Relaxed surfaces of Bi8IrIn3AsTa3O28 (P1)

Miller indices refer to the conventional cell with roughly a = 7.6 Å, b = 7.6 Å, c = 10.7 Å, alpha = 90.4°, beta = 90.7°, gamma = 90.3°. A slab's termination, or an adsorbate's site, needn't be the most stable one. Unless it was free, the lattice is the bulk crystal's, which may come from another functional.

A (010) slab (2 As, 16 Bi, 6 In, 2 Ir, 56 O and 6 Ta atoms), relaxed in r2SCAN with the first 37 atoms held:
88
Lattice="7.5182 0 0 0.0714 10.693 0 0 0 28.9937" pbc="T T F"
Ta 3.808 0.306 11.672
Ta 0.167 5.396 11.714
O 1.564 6.81 11.839
O 6.256 6.826 11.784
Bi 7.35 10.571 11.927
O 2.637 9.399 11.985
O 5.391 9.626 12.044
In 5.749 8.038 13.518
O 0.125 9.047 13.48
O 3.583 0.856 13.576
O 0.164 4.914 13.592
Bi 2.044 2.601 13.742
In 2.003 8.131 13.655
O 3.858 7.114 13.767
O 0.096 1.332 13.905
Bi 5.833 2.878 13.949
O 3.861 3.903 13.891
O 5.207 9.488 15.045
O 1.543 6.587 15.138
O 6.404 6.687 15.135
O 2.363 9.635 15.205
Bi 3.567 5.562 15.38
Ta 3.883 0.065 15.494
As 0.154 5.439 15.45
Bi 0.33 0.18 15.715
O 2.27 1.539 15.742
O 5.175 1.615 15.65
O 6.376 4.145 15.696
O 1.523 4.154 15.724
O 0.155 1.838 17.213
O 0.065 6.03 17.236
Ir 1.928 2.843 17.296
Bi 6.099 7.736 17.294
In 5.8 2.817 17.389
O 3.811 3.765 17.411
O 3.927 10.384 17.365
O 4.137 6.654 17.53
O 2.486 10.004 7.191
O 1.581 6.133 7.278
O 6.637 6.77 7.589
O 5.301 9.38 7.729
Bi 3.396 5.021 7.826
Bi 0.585 0.314 8.005
O 5.062 1.533 8.009
Ta 3.934 0.031 8.062
O 6.541 4.24 8.109
As 0.207 5.473 8.143
O 2.362 1.418 8.489
O 1.603 4.051 8.464
Bi 5.964 7.948 9.172
O 4.007 6.442 9.433
In 5.841 2.759 9.552
O 0.175 1.737 9.733
O 0.392 9.444 9.674
O 3.804 3.721 9.79
O 0.364 6.145 9.751
O 3.797 10.158 9.849
Ir 1.937 2.743 9.873
Bi 2.134 8.167 10.197
O 6.131 4.257 11.156
O 5.272 1.454 11.281
O 1.413 4.035 11.303
Bi 4.223 5.304 11.321
O 2.351 1.496 11.4
Bi 2.309 8.284 17.601
O 0.358 9.105 17.625
O 2.444 1.635 18.865
O 1.622 4.129 18.856
O 6.252 4.14 19.027
O 5.374 1.559 19.139
Bi 3.78 5.156 19.101
Ta 0.249 5.5 19.35
Ta 3.879 0.288 19.351
O 1.748 6.81 19.392
O 6.366 6.893 19.402
O 2.641 9.43 19.44
Bi 7.485 10.583 19.585
O 5.432 9.722 19.784
O 3.967 3.626 20.828
Bi 2.132 2.524 20.908
O 0.027 1.436 21.044
Bi 6.048 3.079 20.958
O 3.375 0.743 21.107
O 0.166 4.983 21.1
In 5.79 8.072 21.078
In 2.155 8.152 21.08
O 0.215 8.923 21.193
O 3.96 7.532 21.728

A (010) slab (2 As, 16 Bi, 6 In, 2 Ir, 56 O and 6 Ta atoms), relaxed in r2SCAN with the first 34 atoms held:
88
Lattice="7.5182 0 0 0.0714 10.693 0 0 0 30.2802" pbc="T T F"
O 1.386 4.076 12.63
O 2.467 1.55 12.66
O 6.056 4.248 12.807
O 5.33 1.451 12.889
Bi 3.986 5.108 12.939
Ta 3.808 0.306 13.141
Ta 0.167 5.396 13.183
O 1.564 6.81 13.308
O 6.256 6.826 13.253
Bi 7.35 10.571 13.396
O 2.637 9.399 13.454
O 5.391 9.626 13.513
O 0.125 9.047 14.949
O 3.583 0.856 15.045
In 5.749 8.038 14.986
O 0.164 4.914 15.061
In 2.003 8.131 15.124
Bi 2.044 2.601 15.211
O 3.858 7.114 15.235
O 0.096 1.332 15.374
Bi 5.833 2.878 15.418
O 3.861 3.903 15.359
O 5.207 9.488 16.513
O 1.543 6.587 16.607
O 6.404 6.687 16.604
O 2.363 9.635 16.673
Bi 3.567 5.562 16.849
As 0.154 5.439 16.919
Ta 3.883 0.065 16.963
O 5.175 1.615 17.119
Bi 0.33 0.18 17.184
O 2.27 1.539 17.211
O 6.376 4.145 17.164
O 1.523 4.154 17.193
O 3.74 0.91 7.594
Bi 2.081 2.389 7.679
O 0.081 1.346 7.847
Bi 5.582 2.41 7.798
O 3.811 3.795 8.061
O 0.996 5.939 8.341
O 6.018 6.39 9.241
O 5.11 9.219 9.155
O 2.222 9.612 9.178
Bi 3.163 5.372 9.264
Ta 3.853 10.536 9.324
O 6.466 3.865 9.439
As 7.401 5.349 9.474
Bi 0.253 0.144 9.615
O 5.244 1.415 9.641
O 2.231 1.492 9.664
O 1.508 4.011 9.716
Bi 5.84 7.761 10.936
O 0.184 5.994 11.094
O 0.161 1.767 11.189
In 5.771 2.742 11.243
Ir 1.904 2.769 11.188
O 3.749 3.792 11.176
O 3.833 10.341 11.283
O 4.01 6.596 11.422
Bi 2.141 8.264 11.681
O 0.239 9.225 11.692
O 0.198 1.848 18.698
O 7.539 6.04 18.706
Bi 6.007 7.681 18.705
Ir 1.962 2.855 18.767
O 3.991 10.153 18.839
In 5.843 2.825 18.907
O 3.853 3.797 18.896
O 3.983 6.742 19.099
Bi 2.109 8.312 19.243
O 7.577 9.334 19.613
O 1.626 4.235 20.244
O 5.425 1.246 20.31
O 2.59 1.551 20.253
Ta 3.82 0.224 20.544
O 6.249 4.141 20.549
Bi 3.682 5.138 20.569
O 1.773 6.795 20.635
Ta 0.117 5.391 20.783
O 6.244 6.898 20.758
O 2.621 9.434 21.058
Bi 7.287 10.586 21.28
O 5.26 9.899 21.728
In 5.58 7.94 22.478
O 0.47 5.781 22.556
In 1.788 7.645 22.58
O 7.545 8.783 22.712
O 3.753 7.224 22.998

A (01-1) slab (2 As, 16 Bi, 6 In, 2 Ir, 56 O and 6 Ta atoms), relaxed in r2SCAN with the first 36 atoms held:
88
Lattice="7.5182 0 0 0.0231 13.0736 0 0 0 26.1995" pbc="T T F"
Bi 3.89 6.416 10.887
Bi 5.954 9.543 10.942
Ta 3.809 13.048 11.232
Bi 1.948 3.057 11.28
Ta 0.071 6.51 11.252
Bi 0.257 13.013 11.479
Bi 5.736 3.162 11.609
Bi 2.11 9.658 11.69
O 6.159 7.633 12.14
O 3.764 4.03 12.156
O 1.467 7.588 12.176
O 0.177 10.445 12.215
O 2.173 1.03 12.29
O 5.078 1.145 12.26
O 0.068 5.026 12.501
O 3.782 11.657 12.538
O 0.058 0.419 13.662
O 1.427 3.169 13.795
O 6.28 3.178 13.766
O 2.541 9.61 13.798
O 3.761 6.715 13.921
O 5.294 9.761 13.978
Ir 1.831 1.189 14.313
As 0.057 4.374 14.319
Bi 3.47 4.515 14.332
In 5.653 7.612 14.255
In 5.704 1.113 14.374
In 1.906 7.608 14.421
Bi 7.253 10.598 14.432
Ta 3.783 11.095 14.473
O 1.446 5.49 14.731
O 6.307 5.573 14.787
O 0.029 8.456 14.811
O 2.442 12.386 14.805
O 3.714 1.872 14.942
O 5.304 12.173 14.933
O 1.889 6.25 6.757
O 2.533 0.999 7.517
O 4.654 3.622 7.495
O 3.945 11.217 7.459
O 5.922 7.377 7.663
O 7.473 4.445 7.919
O 0.141 12.667 7.926
Bi 7.518 1.856 8.027
Bi 3.634 9.042 8
O 5.391 1.112 8.076
As 7.218 8.469 8.064
Ir 1.707 5.289 8.169
In 5.599 5.379 8.17
In 2.103 12 8.186
In 5.711 12.016 8.152
Ta 3.729 2.221 8.293
O 6.117 9.869 8.514
O 1.925 9.983 8.741
O 3.591 5.966 8.804
O 2.279 3.459 8.928
O 7.384 8.113 9.893
O 1.311 5.556 10.141
O 4.081 8.505 10.104
O 0.073 1.796 10.171
O 3.742 1.824 10.195
O 5.081 12.199 10.16
O 5.914 5.661 10.328
O 2.216 12.498 10.262
O 7.467 3.72 15.991
O 1.564 1.365 16.266
O 5.138 7.949 16.301
O 3.516 10.482 16.268
O 6.247 1.17 16.381
O 2.273 8.072 16.413
O 0.264 10.632 16.614
O 3.568 4.514 16.726
Bi 3.502 2.108 17.207
Bi 6.364 5.182 17.203
Bi 0.521 8.601 17.455
Bi 2.126 11.651 17.548
Ta 0.072 2.04 17.6
Ta 3.965 8.686 17.561
Bi 5.85 12.214 17.559
O 0.724 6.048 17.847
O 3.919 12.994 17.938
O 1.7 2.826 18.315
O 6.398 3.32 18.32
O 2.195 9.671 18.438
O 5.101 9.914 18.353
Bi 2.578 5.276 18.472
O 7.379 0.493 18.624
O 3.734 7.136 18.622

A (100) slab (2 As, 16 Bi, 6 In, 2 Ir, 56 O and 6 Ta atoms), relaxed in r2SCAN with the first 32 atoms held:
88
Lattice="7.595 0 0 -0.0731 10.693 0 0 0 28.9958" pbc="T T F"
Bi 3.596 5.586 11.644
O 2.071 4.08 11.745
O 7.207 1.221 12.812
O 0.164 9.099 12.829
O 4.209 1.062 13.014
O 3.529 9.233 13.012
In 5.674 2.658 13.374
In 1.915 7.905 13.436
Bi 6.071 7.82 13.49
Bi 1.855 2.983 13.702
O 3.47 6.431 13.72
O 3.935 3.854 13.9
O 7.286 4.015 14.028
O 0.234 6.561 14.013
Bi 4.11 0.103 14.968
O 1.795 4.679 15.198
O 5.655 1.636 15.262
As 0.006 5.257 15.302
Ta 3.864 5.274 15.34
O 5.739 5.769 15.328
O 1.744 8.87 15.316
O 6.028 9.353 15.281
O 2.388 1.501 15.43
Bi 0.236 10.517 15.512
O 3.311 6.582 16.571
O 4.008 3.852 16.726
O 7.305 4.097 16.685
O 0.28 6.534 16.678
In 5.836 2.541 17.145
Ir 1.845 7.853 17.082
Bi 5.886 8.07 17.222
Bi 2.424 2.434 17.369
O 4.523 5.464 6.728
Bi 4.264 0.371 7.082
O 1.562 4.914 7.41
O 5.429 1.904 7.646
O 1.744 8.767 7.819
As 7.522 5.477 7.902
Ta 3.344 5.278 7.996
O 5.531 9.747 8.034
Bi 0.41 10.409 7.996
O 2.422 0.931 8.173
O 3.823 3.833 9.121
O 7.162 4.244 9.147
O 0.348 6.626 9.225
O 3.499 6.738 9.198
In 5.775 2.572 9.565
Ir 1.855 7.94 9.591
Bi 5.479 8.288 9.605
Bi 2.294 2.299 9.849
O 7.387 1.116 9.939
O 0.322 9.255 9.898
O 3.396 9.135 10.138
O 4.139 1.385 10.385
O 5.649 9.897 11.246
Bi 7.429 5.186 11.293
O 1.93 0.352 11.472
O 5.903 3.578 11.453
O 5.924 6.797 11.517
O 1.966 7.022 11.451
Ta -0.062 10.647 11.529
Ta 3.741 10.462 11.565
O 7.378 1.017 17.447
O 0.328 9.155 17.44
O 3.349 9.022 17.563
O 4.144 1.223 17.67
O 1.833 6.842 18.722
O 5.718 9.77 18.712
Bi -0.027 5.173 18.849
O 1.988 0.324 18.926
O 5.991 3.581 19.035
O 5.847 6.822 19.132
Ta 0.069 10.585 19.057
Ta 3.843 10.39 19.162
O 1.628 3.837 19.695
Bi 3.694 4.996 19.728
O 7.451 1.257 20.313
O 0.198 9.084 20.313
O 4.581 0.881 20.405
O 3.272 9.169 20.422
In 1.895 7.651 20.669
In 5.686 2.574 20.907
Bi 6.136 7.734 20.992
O 0.184 6.475 21.127
O 3.513 6.457 21.177
O 3.926 3.591 21.253
Bi 1.403 2.547 21.374
O 7.25 3.373 21.996

A (1-11) slab (3 As, 24 Bi, 9 In, 3 Ir, 84 O and 9 Ta atoms), relaxed in r2SCAN with the first 65 atoms held:
132
Lattice="10.7207 0 0 5.3126 11.9455 0 0 0 30.5251" pbc="T T F"
As 5.232 2.397 11.903
O 3.594 6.665 11.915
Ta 13.284 8.407 11.892
Bi 10.531 2.58 12.218
O 6.465 6.178 12.416
O 5.997 0.833 12.464
O 9.522 0.721 12.575
O 11.717 7.18 12.552
O 1.643 0.429 12.686
Bi 2.859 4.783 12.834
Ir 7.78 4.746 13.037
O 9.244 6.148 13.031
In 10.592 10.779 12.993
O 6.387 3.199 13.178
O 3.921 2.267 13.315
O 13.844 9.001 13.54
Bi 5.337 11.005 13.48
O 6.936 9.303 13.6
O 9.195 3.366 13.743
O 9.863 8.911 13.875
O 11.894 2.652 14
Bi 7.592 1.187 14.057
Ta 10.525 6.989 14.139
Bi 5.52 7.122 14.216
Ta 2.595 1.233 14.281
O 8.989 11.515 14.451
O 11.975 11.137 14.557
O 11.426 5.405 14.747
O 4.077 5.587 14.686
O 6.914 5.305 14.818
O 1.023 0.096 15.226
Bi 8.317 9.546 15.232
In 10.579 3.577 15.445
Bi 5.343 3.786 15.453
O 11.849 7.857 15.481
In 13.138 9.635 15.497
O 14.74 11.153 15.503
O 9.174 6.975 15.634
O 6.737 2.098 15.926
O 3.058 1.849 15.995
O 9.792 1.666 16.278
O 6.536 7.444 16.338
O 3.732 8.123 16.268
Bi 13.153 6.357 16.372
As 10.539 0.022 16.671
O 8.9 4.29 16.683
Ta 7.869 6.032 16.66
Bi 5.117 0.206 16.985
O 11.771 3.803 17.184
O 5.895 10.404 17.231
O 6.303 4.806 17.319
O 9.421 10.292 17.342
O 12.261 10 17.454
Bi 8.165 2.409 17.602
Ir 2.365 2.372 17.804
O 3.829 3.773 17.798
In 5.177 8.404 17.761
O 0.973 0.825 17.946
O 14.54 11.838 18.083
Bi 10.643 8.63 18.248
O 8.429 6.626 18.308
O 12.243 6.929 18.367
O 3.78 0.992 18.511
O 4.448 6.536 18.642
O 6.479 0.278 18.768
O 11.707 2.629 7.412
Bi 5.607 4.856 7.542
O 12.304 8.588 7.735
O 4.236 3.334 7.873
O 6.981 3.007 7.955
O 4.332 8.542 8.111
Ir 13.451 7.275 8.418
In 10.737 1.242 8.465
O 12.166 5.856 8.509
Bi 5.502 1.554 8.723
O 9.571 4.581 8.841
Bi 2.213 3.549 8.893
O 4.146 5.939 8.862
O 12.195 11.776 8.908
O 15.321 11.325 9.034
Bi 11.056 9.523 9.305
O 6.702 5.12 9.351
Ta 8.126 3.69 9.514
Ta 5.183 9.409 9.519
O 9.055 1.906 9.592
O 1.535 1.518 9.846
O 9.576 8.026 9.865
O 12.499 7.812 10.012
O 6.948 10.231 10.013
O 6.045 7.87 10.188
Bi 10.75 5.968 10.286
Bi 8.302 0 10.394
O 6.453 2.47 10.501
O 4.162 1.56 10.728
In 5.292 5.942 10.709
In 2.598 0.094 10.842
O 14.666 9.482 10.934
O 12.135 4.422 11.155
O 8.535 4.174 11.294
Bi 8.053 8.636 11.295
O 9.212 10.541 11.431
O 4.506 4.04 11.528
O 11.979 9.831 11.492
Bi 7.492 10.73 18.849
Ta 5.099 4.603 18.972
Bi 10.842 4.775 19.037
Ta 13.281 10.838 19.149
O 14.278 9.125 19.203
O 6.554 8.77 19.325
O 1.429 2.896 19.535
O 6.078 3.045 19.609
O 9.245 3.408 19.874
Bi 13.648 7.186 19.979
O 11.633 9.61 20.017
In 5.138 1.259 20.105
O 6.51 5.541 20.156
In 7.752 7.335 20.161
Bi 10.74 1.397 20.289
O 9.145 9.082 20.259
O 3.834 4.637 20.42
O 13.617 11.605 20.726
O 6.857 11.784 20.781
O 11.945 5.179 20.861
O 9.893 11.463 21.249
Bi 7.834 4.307 21.262
As 10.389 9.754 21.341
O 3.725 2.092 21.435
O 8.852 6.09 21.354
Ta 2.411 3.806 21.514
O 1.148 2.209 22.05
Bi 2.635 0.608 22.388
O 2.785 4.35 23.121

A (101) slab (2 As, 16 Bi, 6 In, 2 Ir, 56 O and 6 Ta atoms), relaxed in r2SCAN with the first 38 atoms held:
88
Lattice="7.595 0 0 -0.121 13.1122 0 0 0 27.1096" pbc="T T F"
O 1.626 12.723 11.313
O 0.186 1.832 11.421
O 4.01 8.439 11.467
Ta 3.715 6.412 11.554
As 7.553 0.025 11.729
Bi 6.023 3.164 11.714
In 1.867 3.265 11.719
In 5.667 9.855 11.682
Ta 3.817 0.018 11.77
Ta -0.059 6.601 11.75
Bi 2.255 9.639 11.804
O 0.116 4.591 11.906
O 1.809 6.939 11.942
O 5.691 0.43 12.044
O 3.481 4.596 12.133
O 3.839 11.17 12.09
O 7.136 11.394 12.198
O 3.263 0.384 13.529
O 7.086 6.907 13.507
O 0.232 0.282 13.59
O 4.088 6.66 13.581
O 1.697 2.977 13.812
O 5.784 9.612 13.783
O 5.98 3.393 14.061
O 1.95 9.861 14.271
Bi 7.384 11.061 14.442
Bi 3.989 4.755 14.632
Ir 1.797 1.132 14.676
In 5.553 7.762 14.791
Bi 5.838 1.229 14.916
Bi 0.188 4.214 14.917
Bi 3.475 11.153 15.052
Bi 1.734 7.84 15.245
O 5.886 12.23 15.644
O 0.237 1.984 15.712
O 1.81 12.404 15.678
O 2.267 5.635 15.812
O 5.534 5.842 15.751
O 4.201 11.103 7.427
O 0.061 4.826 7.655
O 1.633 7.415 8.013
O 5.965 7.766 8.041
O 5.425 1.101 8.125
Bi 0.084 2.694 8.329
O 2.045 1.177 8.355
Bi 4.01 9.284 8.394
Bi 5.823 5.701 8.595
In 5.369 12.24 8.731
Bi 3.803 2.266 8.835
Ir 1.602 5.593 8.757
Bi 0.143 8.704 8.755
Bi 1.658 12.278 9.08
O 6.116 3.478 9.581
O 1.617 3.673 9.554
O 0.068 6.322 9.638
O 5.504 10.26 9.626
O 2.313 10.044 9.708
O 3.235 6.075 9.751
O 3.655 12.726 9.847
O 7.11 12.803 9.976
O 3.502 1.917 11.06
O 5.603 6.156 11.086
O 7.275 8.462 11.063
O 3.277 1.914 15.819
O 3.775 8.515 15.834
O 7.153 8.672 15.977
O 5.609 1.768 17.172
O 3.354 10.781 17.238
O 7.247 4.167 17.296
O 1.653 8.357 17.407
Ta 3.64 2.114 17.594
As 7.334 8.758 17.697
In 5.755 5.62 17.781
Bi 6.004 11.946 17.846
In 1.823 12.146 17.78
O 4.107 4.107 17.891
O 0.183 10.596 17.872
Ta 7.484 2.309 17.979
Bi 2.366 5.43 17.974
Ta 3.657 8.877 17.988
O 5.619 9.324 18.047
O 0.197 0.22 18.059
O 1.843 2.688 18.1
O 3.976 6.853 18.217
O 7.145 7.146 18.332
O 3.415 0.429 18.366
O 3.072 9.395 19.547
O 6.842 2.575 19.573

A (11-1) slab (3 As, 24 Bi, 9 In, 3 Ir, 84 O and 9 Ta atoms), relaxed in r2SCAN with the first 51 atoms held:
132
Lattice="10.6527 0 0 5.3791 11.9157 0 0 0 29.1166" pbc="T T F"
O 1.566 2.18 11.737
O 9.459 1.517 11.77
Bi 5.568 6.024 12.047
O 7.151 7.582 12.011
O 6.567 1.37 12.26
O 11.378 7.89 12.307
O 4.022 7.961 12.341
O 4.034 1.839 12.558
Bi 8.447 3.698 12.634
Bi 5.181 9.752 12.571
O 12.167 4.977 12.732
Ta 2.719 3.588 12.778
As 10.708 9.505 12.76
O 9.34 5.645 13.115
O 9.936 11.173 13.235
O 14.284 11.131 13.43
O 6.989 11.555 13.47
O 4.07 4.504 13.766
Ir 5.388 1.054 13.894
O 6.515 5.649 13.943
Bi 13.136 7.535 13.931
In 8.144 7.111 14.018
O 9.517 8.816 13.964
O 12.046 9.512 14.084
Bi 10.916 1.196 14.312
O 1.932 2.656 14.393
O 6.032 2.821 14.65
O 9.629 3.126 14.735
O 6.918 8.64 14.821
O 14.474 9.026 14.986
Bi 8.265 10.447 14.954
O 6.781 0.21 15.065
Ta 13.415 10.735 15.219
Ta 5.429 4.508 15.254
Bi 10.749 4.802 15.505
O 4.154 0.858 15.581
O 4.627 6.33 15.843
O 9.004 6.366 15.889
O 12.287 6.926 16.023
O 14.754 11.758 16.178
O 1.134 0.783 16.318
In 5.419 8.33 16.287
In 2.739 2.326 16.418
Bi 8.153 2.551 16.445
O 6.947 4.545 16.547
O 4.187 3.882 16.58
O 12.532 9.948 16.821
Bi 10.949 8.389 16.857
O 11.948 3.735 17.07
O 6.106 10.255 17.117
O 9.403 10.327 17.151
O 7.401 2.245 7.127
O 5.993 5.431 7.34
O 9.076 5.296 7.551
O 14.795 11.613 7.741
O 6.669 10.866 7.83
As 5.436 6.992 7.874
Bi 2.661 1.756 8.048
O 3.822 3.434 8.071
Ta 8.239 1.029 8.244
Bi 7.48 4.287 8.305
Bi 10.282 6.889 8.297
O 4.512 9.119 8.653
O 8.969 8.849 8.765
O 11.873 8.937 8.83
O 3.999 6.511 8.908
O 9.282 2.274 9.105
O 11.984 3.028 9.126
Ir 5.427 10.703 9.065
In 2.787 4.75 9.251
O 6.621 7.157 9.287
O 7.091 0.431 9.599
Bi 10.54 10.335 9.575
O 3.734 1.037 9.72
O 11.936 6.105 9.735
Bi 13.617 8.337 9.95
O 0.628 0.434 9.987
O 9.247 6.724 10.17
Ta 7.872 8.245 10.251
O 6.693 9.789 10.359
Ta 10.689 2.268 10.496
Bi 5.356 2.442 10.722
O 14.743 10.503 10.769
O 3.641 4.039 11.087
O 10.018 3.988 11.098
O 6.738 4.331 11.293
O 9.394 9.418 11.328
In 10.708 6.006 11.531
O 11.776 10.312 11.51
Bi 2.684 0.165 11.56
In 13.329 11.868 11.624
Bi 5.182 0.204 17.428
O 9.388 4.187 17.382
Bi 3.115 5.984 17.436
O 6.927 7.451 17.528
As 5.389 11.883 17.536
Ta 8.058 5.99 17.599
O 9.93 1.65 17.916
O 4.138 7.99 18.147
O 3.611 1.513 18.186
O 7.021 2.056 18.385
Ir 10.784 3.362 18.64
O 9.47 6.823 18.575
O 11.905 7.985 18.7
Bi 7.889 9.82 18.738
O 14.873 11.207 18.765
In 13.316 9.648 18.883
O 6.632 11.882 18.937
O 7.178 5.201 19.18
Bi 5.4 3.521 19.437
O 11.48 5.099 19.407
O 12.077 11.197 19.586
O 1.634 2.681 19.75
O 9.144 11.362 19.754
O 3.915 5.283 19.924
Ta 2.808 1.204 20.088
Bi 8.027 1.33 20.056
Bi 4.975 7.693 20.146
O 9.583 2.939 20.202
Ta 10.698 7.075 20.217
O 6.394 9.412 20.432
In 8.393 4.538 20.731
O 10.095 8.764 20.676
O 14.318 9.161 20.673
O 4.151 2.238 20.843
Bi 5.42 11.207 20.814
O 6.896 3.095 20.994
Bi 2.189 4.71 21.009
In 10.703 10.724 21.108
O 12.277 6.787 21.2
O 9.499 6.071 21.314
O 1.824 0.367 21.47
